Relaxed crystal structures

Rb4Hf4Ge3O16 (R3m), relaxed in r2SCANh:
{"group": "R3m", "cell": {"a": 11.672, "c": 14.64}, "sites": [["Rb", "9b", 0.1718, -0.1718, 0.21], ["Rb", "3a", 0, 0, -0.261], ["Hf", "9b", -0.095, 0.095, -0.0204], ["Hf", "3a", 0, 0, 0.1591], ["Ge", "9b", -0.17, 0.17, 0.1872], ["O", "3a", 0, 0, -0.085], ["O", "9b", 0.0776, -0.0776, 0.0615], ["O", "9b", -0.088, 0.088, 0.2254], ["O", "9b", -0.174, 0.174, 0.0675], ["O", "18c", 0.2515, -0.0017, -0.1054]]}

CsRb2Hf3Ge3TaO16 (Cm), relaxed in r2SCANh:
{"group": "Cm", "cell": {"a": 11.644, "b": 11.503, "c": 8.142, "beta": 88.91}, "sites": [["Cs", "2a", 0.5009, 0, 0.0001], ["Rb", "4b", 0.2422, 0.2509, 0.4971], ["Hf", "2a", -0.1414, 0, 0.1456], ["Hf", "4b", 0.0019, 0.1432, -0.1418], ["Ta", "2a", 0.1363, 0, 0.1359], ["Ge", "2a", 0, 0, 0.4996], ["Ge", "4b", 0.2499, 0.2499, 0], ["O", "2a", -0.1107, 0, -0.1115], ["O", "2a", 0.1195, 0, -0.1098], ["O", "4b", 0.0051, 0.1141, 0.12], ["O", "2a", 0.125, 0, 0.3745], ["O", "4b", 0.2488, 0.1251, 0.1252], ["O", "2a", -0.1277, 0, 0.3933], ["O", "4b", 0.1328, 0.259, -0.1282], ["O", "4b", 0.0078, 0.1282, -0.3881], ["O", "4b", -0.2539, 0.1331, 0.1355], ["O", "4b", -0.1263, 0.2601, -0.1216]]}

CsRb2Hf3Ge3TaO16 (Cm), relaxed in PBE0:
{"group": "Cm", "cell": {"a": 11.699, "b": 11.548, "c": 8.181, "beta": 88.83}, "sites": [["Cs", "2a", 0.5011, 0, -0.0033], ["Rb", "4b", 0.2371, 0.2489, 0.4918], ["Hf", "2a", -0.141, 0, 0.1454], ["Hf", "4b", 0.0019, 0.1429, -0.1412], ["Ta", "2a", 0.1355, 0, 0.135], ["Ge", "2a", -0.0001, 0, 0.4997], ["Ge", "4b", 0.2499, 0.2499, 0], ["O", "2a", -0.1099, 0, -0.1106], ["O", "2a", 0.1191, 0, -0.109], ["O", "4b", 0.005, 0.1136, 0.1195], ["O", "2a", 0.124, 0, 0.3731], ["O", "4b", 0.2475, 0.125, 0.1247], ["O", "2a", -0.1269, 0, 0.3926], ["O", "4b", 0.133, 0.2583, -0.1274], ["O", "4b", 0.0084, 0.1274, -0.3871], ["O", "4b", -0.2532, 0.1331, 0.1349], ["O", "4b", -0.1258, 0.2597, -0.1199]]}

Cs2Hf2Ge3Ta2O16 (Cmm2), relaxed in r2SCANh:
{"group": "Cmm2", "cell": {"a": 11.893, "b": 11.464, "c": 8.102}, "sites": [["Cs", "4c", 0.25, 0.25, 0.5], ["Ta", "4d", 0.1363, 0, 0.1318], ["Hf", "4e", 0, 0.1485, -0.1436], ["Ge", "2a", 0, 0, 0.4942], ["Ge", "4c", 0.25, 0.25, -0.0076], ["O", "4d", 0.112, 0, -0.1102], ["O", "4e", 0, 0.1119, 0.1173], ["O", "4d", 0.1214, 0, 0.3719], ["O", "4e", 0, 0.1269, -0.39], ["O", "8f", 0.2387, 0.1294, 0.1255], ["O", "8f", 0.1316, 0.2566, -0.1303]]}

Rb2BaHf4Ge3O16 (Cm), relaxed in r2SCANh:
{"group": "Cm", "cell": {"a": 11.471, "b": 11.267, "c": 8.285, "beta": 89.73}, "sites": [["Ba", "2a", 0.439, 0, -0.0208], ["Rb", "4b", 0.2503, 0.2599, 0.4907], ["Hf", "2a", -0.1426, 0, 0.1426], ["Hf", "4b", 0.0011, 0.1424, -0.1438], ["Hf", "2a", 0.1342, 0, 0.1465], ["Ge", "2a", -0.0015, 0, 0.5011], ["Ge", "4b", 0.2498, 0.25, -0.0026], ["O", "2a", -0.1174, 0, -0.1129], ["O", "2a", 0.1181, 0, -0.1167], ["O", "4b", 0.0003, 0.1205, 0.1142], ["O", "2a", 0.1281, 0, 0.3893], ["O", "4b", 0.2656, 0.1225, 0.1183], ["O", "2a", -0.1288, 0, 0.3866], ["O", "4b", 0.1304, 0.2653, -0.1292], ["O", "4b", -0.0029, 0.1311, -0.387], ["O", "4b", -0.2594, 0.1335, 0.1333], ["O", "4b", -0.1265, 0.2713, -0.126]]}

Cs2Na2Hf4Ge3O16 (Cmm2), relaxed in r2SCANh:
{"group": "Cmm2", "cell": {"a": 11.224, "b": 11.853, "c": 8.33}, "sites": [["Cs", "4c", 0.25, 0.25, 0], ["Na", "4e", 0, 0.3326, 0.4294], ["Hf", "4d", 0.1466, 0, 0.3747], ["Hf", "4e", 0, 0.1322, 0.6625], ["Ge", "2a", 0, 0, 0.021], ["Ge", "4c", 0.25, 0.25, 0.5069], ["O", "4d", 0.1209, 0, 0.6284], ["O", "4d", 0.1309, 0, 0.133], ["O", "4e", 0, 0.1142, 0.4003], ["O", "4e", 0, 0.1229, 0.9042], ["O", "8f", 0.1258, 0.2526, 0.6309], ["O", "8f", 0.2317, 0.3688, 0.3835]]}

CsRb3Hf4Ge3O16 (P1), relaxed in r2SCANh:
{"group": "P1", "cell": {"a": 8.279, "b": 8.237, "c": 8.252, "alpha": 89.99, "beta": 89.64, "gamma": 90.16}, "sites": [["Cs", "1a", 0.0166, 0.5287, 0.4879], ["Rb", "1a", 0.5556, -0.0584, 0.5494], ["Rb", "1a", 0.3544, 0.3584, -0.1686], ["Rb", "1a", 0.6497, 0.3521, 0.1777], ["Hf", "1a", 0.1383, 0.1383, 0.1433], ["Hf", "1a", -0.1414, -0.1397, 0.1396], ["Hf", "1a", -0.137, 0.1381, -0.1433], ["Hf", "1a", 0.1407, -0.1395, -0.1411], ["Ge", "1a", 0.4994, -0.0084, 0.0014], ["Ge", "1a", -0.0016, 0.5021, -0.002], ["Ge", "1a", 0.0017, 0.0029, 0.4994], ["O", "1a", -0.1149, -0.115, -0.1137], ["O", "1a", 0.115, 0.1178, -0.1195], ["O", "1a", 0.1142, -0.1126, 0.1125], ["O", "1a", -0.1157, 0.1172, 0.1168], ["O", "1a", 0.3842, 0.131, 0.1141], ["O", "1a", 0.1301, 0.3843, 0.1135], ["O", "1a", 0.1232, 0.1352, 0.3872], ["O", "1a", -0.3858, -0.1217, 0.1349], ["O", "1a", -0.1205, -0.3875, 0.1345], ["O", "1a", -0.1231, -0.1259, 0.3862], ["O", "1a", -0.3843, 0.1217, -0.1233], ["O", "1a", -0.1344, 0.3838, -0.116], ["O", "1a", -0.1319, 0.1241, -0.3883], ["O", "1a", 0.3865, -0.1268, -0.1309], ["O", "1a", 0.1185, -0.3872, -0.1373], ["O", "1a", 0.1267, -0.1224, -0.3864]]}

Rb4Hf4Ge3O16 (P1), relaxed in r2SCANh:
{"group": "P1", "cell": {"a": 8.282, "b": 8.241, "c": 8.235, "alpha": 90.39, "beta": 89.87, "gamma": 90.13}, "sites": [["Rb", "1a", 0.04, 0.555, 0.46], ["Rb", "1a", 0.5571, -0.073, 0.5612], ["Rb", "1a", 0.3475, 0.3442, -0.1641], ["Rb", "1a", 0.6482, 0.3422, 0.1902], ["Hf", "1a", 0.1348, 0.1288, 0.1531], ["Hf", "1a", -0.1456, -0.1488, 0.1472], ["Hf", "1a", -0.1417, 0.1278, -0.134], ["Hf", "1a", 0.1361, -0.1513, -0.1326], ["Ge", "1a", 0.4949, -0.0189, 0.0111], ["Ge", "1a", -0.0053, 0.4916, 0.0063], ["Ge", "1a", -0.0006, -0.006, 0.5085], ["O", "1a", -0.1191, -0.1262, -0.1054], ["O", "1a", 0.11, 0.1065, -0.1099], ["O", "1a", 0.1113, -0.1226, 0.1217], ["O", "1a", -0.1192, 0.1067, 0.1268], ["O", "1a", 0.3804, 0.1214, 0.1238], ["O", "1a", 0.1269, 0.3754, 0.1236], ["O", "1a", 0.12, 0.1267, 0.3975], ["O", "1a", -0.3899, -0.1318, 0.1447], ["O", "1a", -0.1209, -0.3963, 0.1452], ["O", "1a", -0.1232, -0.1374, 0.3941], ["O", "1a", -0.3887, 0.1093, -0.1141], ["O", "1a", -0.1412, 0.3722, -0.1029], ["O", "1a", -0.1372, 0.1109, -0.3788], ["O", "1a", 0.3816, -0.1384, -0.1214], ["O", "1a", 0.1134, -0.3989, -0.1302], ["O", "1a", 0.1247, -0.133, -0.379]]}

Rb4Hf4Ge3O16 (P-4), relaxed in r2SCANh:
{"group": "P-4", "cell": {"a": 8.382, "c": 8.171}, "sites": [["Rb", "4h", 0.3406, -0.1945, 0.335], ["Hf", "4h", 0.1402, 0.1437, 0.1373], ["Ge", "2g", 0, 0.5, 0.0091], ["Ge", "1b", 0, 0, 0.5], ["O", "4h", 0.1106, -0.1157, 0.1164], ["O", "4h", 0.3813, 0.1116, 0.1262], ["O", "4h", 0.1254, 0.3832, 0.1288], ["O", "4h", 0.1373, 0.1106, 0.3862]]}

Rb4Hf4Ge3O16 (Pba2), relaxed in r2SCANh:
{"group": "Pba2", "cell": {"a": 11.406, "b": 11.669, "c": 8.253}, "sites": [["Rb", "4c", 0.3575, 0.0533, -0.187], ["Rb", "4c", 0.2716, 0.2811, 0.4088], ["Hf", "4c", 0.1389, 0.0237, 0.1141], ["Hf", "4c", -0.0247, 0.1383, -0.1687], ["Ge", "2a", 0, 0, 0.4741], ["Ge", "4c", 0.205, 0.291, -0.0313], ["O", "4c", 0.1156, 0.0229, -0.1447], ["O", "4c", -0.0219, 0.1126, 0.0863], ["O", "4c", 0.1284, 0.0143, 0.3587], ["O", "4c", -0.0171, 0.1255, -0.4139], ["O", "4c", 0.2279, 0.1745, 0.097], ["O", "4c", 0.2814, -0.083, 0.0819], ["O", "4c", 0.0709, 0.2876, -0.1358], ["O", "4c", -0.1854, 0.2157, -0.1799]]}

Rb4Hf4Ge3O16 (Pc), relaxed in r2SCANh:
{"group": "Pc", "cell": {"a": 8.243, "b": 11.462, "c": 11.494, "beta": 90.13}, "sites": [["Rb", "2a", 0.14, 0.2, 0.15], ["Rb", "2a", -0.1774, 0.3625, -0.0299], ["Rb", "2a", 0.5161, -0.031, 0.2551], ["Rb", "2a", 0.413, 0.4667, -0.2607], ["Hf", "2a", 0.1056, -0.1095, 0.0393], ["Hf", "2a", 0.1085, -0.3885, -0.0072], ["Hf", "2a", -0.1755, -0.2729, 0.1512], ["Hf", "2a", -0.1761, -0.2265, -0.1264], ["Ge", "2a", 0.4655, -0.2464, 0.0087], ["Ge", "2a", -0.0299, -0.0466, 0.3109], ["Ge", "2a", -0.0371, -0.4655, -0.2699], ["O", "2a", -0.1492, -0.1369, 0.0338], ["O", "2a", -0.1497, -0.3677, -0.0091], ["O", "2a", 0.0787, -0.2731, 0.1301], ["O", "2a", 0.0847, -0.2299, -0.1003], ["O", "2a", 0.3505, -0.1202, 0.0274], ["O", "2a", 0.354, -0.3764, -0.002], ["O", "2a", -0.4218, -0.2608, 0.1378], ["O", "2a", -0.4209, -0.2303, -0.118], ["O", "2a", 0.1148, -0.0346, 0.2], ["O", "2a", 0.096, -0.4876, -0.1544], ["O", "2a", 0.0713, 0.0407, -0.0552], ["O", "2a", 0.0819, 0.4691, 0.1034], ["O", "2a", -0.1511, -0.172, 0.2987], ["O", "2a", -0.1332, -0.3292, -0.2711], ["O", "2a", -0.1891, -0.4293, 0.2374], ["O", "2a", -0.1594, -0.0725, -0.2111]]}

CsRb2Hf3Ge3TaO16 (Cmc21), relaxed in r2SCANh:
{"group": "Cmc2_1", "cell": {"a": 11.516, "b": 11.636, "c": 16.287}, "sites": [["Cs", "4a", 0, 0.4936, 0.0007], ["Rb", "8b", 0.2602, 0.256, 0.2547], ["Hf", "4a", 0, -0.1471, 0.0725], ["Hf", "8b", 0.143, -0.0077, -0.0708], ["Ta", "4a", 0, 0.1308, 0.0681], ["Ge", "4a", 0, -0.0008, 0.2497], ["Ge", "8b", 0.2499, 0.2422, 0.0001], ["O", "4a", 0, -0.1202, -0.0556], ["O", "4a", 0, 0.1103, -0.0553], ["O", "8b", 0.1139, -0.0008, 0.0598], ["O", "4a", 0, 0.1221, 0.1871], ["O", "8b", 0.1245, 0.2435, 0.0618], ["O", "4a", 0, -0.1304, 0.1966], ["O", "8b", 0.259, 0.1231, -0.0637], ["O", "8b", 0.1281, -0.0053, -0.194], ["O", "8b", 0.1334, -0.2592, 0.0679], ["O", "8b", 0.2596, -0.1363, -0.0618]]}

CsRb2Hf3Ge3TaO16 (Cm), relaxed in r2SCANh:
{"group": "Im", "cell": {"a": 11.629, "b": 11.509, "c": 16.29, "beta": 88.93}, "sites": [["Cs", "2a", 0.5048, 0, -0.0014], ["Cs", "2a", 0.4977, 0, 0.5], ["Rb", "4b", 0.245, 0.2514, 0.2362], ["Rb", "4b", 0.2343, 0.2437, 0.7495], ["Hf", "2a", -0.137, 0, 0.0782], ["Hf", "2a", -0.1451, 0, 0.5673], ["Hf", "4b", -0.0034, 0.143, -0.0706], ["Hf", "4b", 0.0071, 0.1435, 0.4285], ["Ta", "2a", 0.1405, 0, 0.0632], ["Ta", "2a", 0.1318, 0, 0.5722], ["Ge", "2a", 0.0169, 0, 0.25], ["Ge", "2a", -0.0158, 0, 0.7499], ["Ge", "4b", 0.2502, 0.2497, -0.0084], ["Ge", "4b", 0.2498, 0.2501, 0.5085], ["O", "2a", -0.1148, 0, -0.0511], ["O", "2a", -0.1058, 0, 0.44], ["O", "2a", 0.1156, 0, -0.059], ["O", "2a", 0.1238, 0, 0.4496], ["O", "4b", 0.0094, 0.114, 0.0598], ["O", "4b", 0.0011, 0.114, 0.56], ["O", "2a", 0.1375, 0, 0.1828], ["O", "2a", 0.113, 0, 0.6914], ["O", "4b", 0.2532, 0.1251, 0.0543], ["O", "4b", 0.2445, 0.1255, 0.5714], ["O", "2a", -0.1137, 0, 0.2006], ["O", "2a", -0.1397, 0, 0.692], ["O", "4b", 0.132, 0.2549, -0.0719], ["O", "4b", 0.1325, 0.2625, 0.4449], ["O", "4b", -0.0123, 0.1282, -0.1937], ["O", "4b", 0.0295, 0.1275, 0.3063], ["O", "4b", -0.2499, 0.1333, 0.0766], ["O", "4b", -0.2572, 0.1333, 0.5592], ["O", "4b", -0.1263, 0.2632, -0.0519], ["O", "4b", -0.1254, 0.2566, 0.431]]}
